Relaxed structures: P6/mmm YSi2(10-10) on P-3m1 Co2AlSi2(01-11)

4 cells of YSi2(10-10) on 3 of Co2AlSi2(01-11), with [1-210] along [10-1-1]; the film is strained by +2.9% and −0.5% in the plane and −0.6% along its normal. The learned potential PET-MAD placed the film on the substrate, for up to three pairs of terminations. DFT then relaxed up to 6 Å on each side of the interface, with the rest of the substrate held and the rest of the film rigid, and the same atoms of each slab alone.

The interface (15 Al, 30 Co, 62 Si and 16 Y atoms), relaxed in r2SCAN+rVV10:
123
Lattice="5.8258 5.6828 0 -5.8258 5.6828 0 0 0 40.32" pbc="T T F"
Si -1.944 4.746 6.975
Si 1.94 4.746 6.975
Si -0.002 10.429 6.975
Co -0.002 3.559 7.235
Co -1.944 9.242 7.235
Co 1.94 9.242 7.235
Al -1.944 2.176 7.379
Al 1.94 2.176 7.379
Al -0.002 7.858 7.379
Co -0.002 1.015 8.073
Co -1.944 6.698 8.073
Co 1.94 6.698 8.073
Si -3.886 5.384 8.48
Si -0.002 5.384 8.48
Si 3.881 5.384 8.48
Si 0 2.903 9.426
Si -1.942 8.586 9.426
Si 1.942 8.586 9.426
Co -3.884 7.246 9.842
Co 0 7.246 9.842
Co 3.883 7.246 9.842
Al 0 0.314 10.309
Al -1.942 5.997 10.309
Al 1.942 5.997 10.309
Co -3.884 4.717 10.784
Co 0 4.717 10.784
Co 3.884 4.717 10.784
Si -1.941 3.374 11.151
Si 1.942 3.374 11.151
Si 0.001 9.056 11.151
Si -3.884 6.594 12.143
Si 0 6.594 12.143
Si 3.884 6.594 12.143
Co -1.942 5.243 12.542
Co 1.942 5.243 12.542
Co 0 10.925 12.542
Al -3.884 3.982 13.007
Al 0 3.982 13.007
Al 3.884 3.982 13.007
Co -1.942 2.72 13.471
Co 1.942 2.72 13.471
Co 0 8.403 13.471
Si 0 1.37 13.87
Si -1.942 7.052 13.87
Si 1.942 7.052 13.87
Si -1.94 4.61 14.854
Si 1.951 4.61 14.859
Si -0.009 10.284 14.851
Co -0.002 3.256 15.233
Co -1.944 8.937 15.26
Co 1.951 8.946 15.285
Al -1.942 1.951 15.687
Al 1.936 1.967 15.674
Al 0.006 7.662 15.707
Co 0.001 0.692 16.197
Co -1.951 6.405 16.199
Co 1.942 6.399 16.215
Si -3.896 5.071 16.584
Si 0.004 5.087 16.55
Si 3.887 5.058 16.617
Si -0.014 2.623 17.45
Si -1.927 8.292 17.519
Si 1.984 8.333 17.586
Co -3.932 6.92 17.904
Co 3.893 6.961 17.919
Co 0.028 6.944 17.953
Al -1.97 5.72 18.555
Al 5.753 5.718 18.637
Al 2.029 5.778 18.644
Co 0.016 4.486 18.82
Si 1.839 3.258 18.996
Co 3.88 4.3 18.993
Si -1.765 3.16 19.075
Si 0.029 8.824 19.142
Co -3.878 4.425 19.219
Si -3.981 6.766 20.084
Si 0.068 6.453 20.236
Si -2.344 8.66 20.769
Si -2.959 3.25 20.972
Y 0.236 3.303 21.718
Y 3.328 6.117 21.76
Si 0.462 0.478 21.91
Y 0.321 8.917 22.085
Y -2.404 5.981 22.152
Si 0.477 6.009 22.604
Si 3.156 3.209 23.081
Si -2.473 3.213 23.187
Si 1.56 1.618 24.002
Si -0.893 4.69 24.149
Si 4.718 4.757 24.113
Si 1.737 7.392 24.142
Y -1.155 1.792 25.396
Y -4.016 4.577 25.406
Y 1.794 4.599 25.401
Y -1.132 7.451 25.392
Si 1.782 1.764 26.445
Si -1.131 4.606 26.445
Si 4.695 4.606 26.445
Si 1.782 7.447 26.445
Si 0.326 0.343 27.606
Si -2.587 3.185 27.606
Si 3.239 3.185 27.606
Si 0.326 6.026 27.606
Y 0.323 3.183 28.716
Y -2.59 6.024 28.716
Y 3.236 6.024 28.716
Y 0.323 8.866 28.716
Si 0.327 0.34 29.913
Si -2.586 3.181 29.913
Si 3.24 3.181 29.913
Si 0.327 6.022 29.913
Si 1.78 1.768 31.104
Si -1.133 4.61 31.104
Si 4.693 4.61 31.104
Si 1.78 7.451 31.104
Y -1.128 1.763 32.292
Y -4.041 4.605 32.292
Y 1.785 4.605 32.292
Y -1.128 7.446 32.292
Si 1.782 1.759 33.376
Si -1.13 4.6 33.376
Si 4.695 4.6 33.376
Si 1.782 7.441 33.376

The strained slab of P6/mmm YSi2(10-10) alone (32 Si and 16 Y atoms), relaxed in r2SCAN+rVV10:
48
Lattice="5.8258 5.6828 0 -5.8258 5.6828 0 0 0 25.92" pbc="T T F"
Si 0.324 0.367 6.679
Si -2.589 3.208 6.679
Si 3.237 3.208 6.679
Si 0.324 6.05 6.679
Y 0.323 3.209 7.778
Y -2.589 6.051 7.778
Y 3.236 6.051 7.778
Y 0.323 8.892 7.778
Si 0.322 0.368 8.934
Si -2.591 3.21 8.934
Si 3.235 3.21 8.934
Si 0.322 6.051 8.934
Si 1.781 1.786 10.111
Si -1.132 4.627 10.111
Si 4.694 4.627 10.111
Si 1.781 7.469 10.111
Y -1.133 1.786 11.308
Y -4.046 4.628 11.308
Y 1.78 4.628 11.308
Y -1.133 7.469 11.308
Si 1.781 1.788 12.381
Si -1.132 4.629 12.381
Si 4.694 4.629 12.381
Si 1.781 7.471 12.381
Si 0.324 0.366 13.542
Si -2.589 3.208 13.542
Si 3.237 3.208 13.542
Si 0.324 6.049 13.542
Y 0.322 3.206 14.652
Y -2.591 6.047 14.652
Y 3.235 6.047 14.652
Y 0.322 8.889 14.652
Si 0.325 0.363 15.849
Si -2.587 3.204 15.849
Si 3.238 3.204 15.849
Si 0.326 6.046 15.849
Si 1.779 1.791 17.04
Si -1.134 4.633 17.04
Si 4.692 4.633 17.04
Si 1.779 7.474 17.04
Y -1.13 1.786 18.228
Y -4.043 4.628 18.228
Y 1.783 4.628 18.228
Y -1.13 7.469 18.228
Si 1.781 1.782 19.312
Si -1.132 4.623 19.312
Si 4.694 4.623 19.312
Si 1.781 7.465 19.312
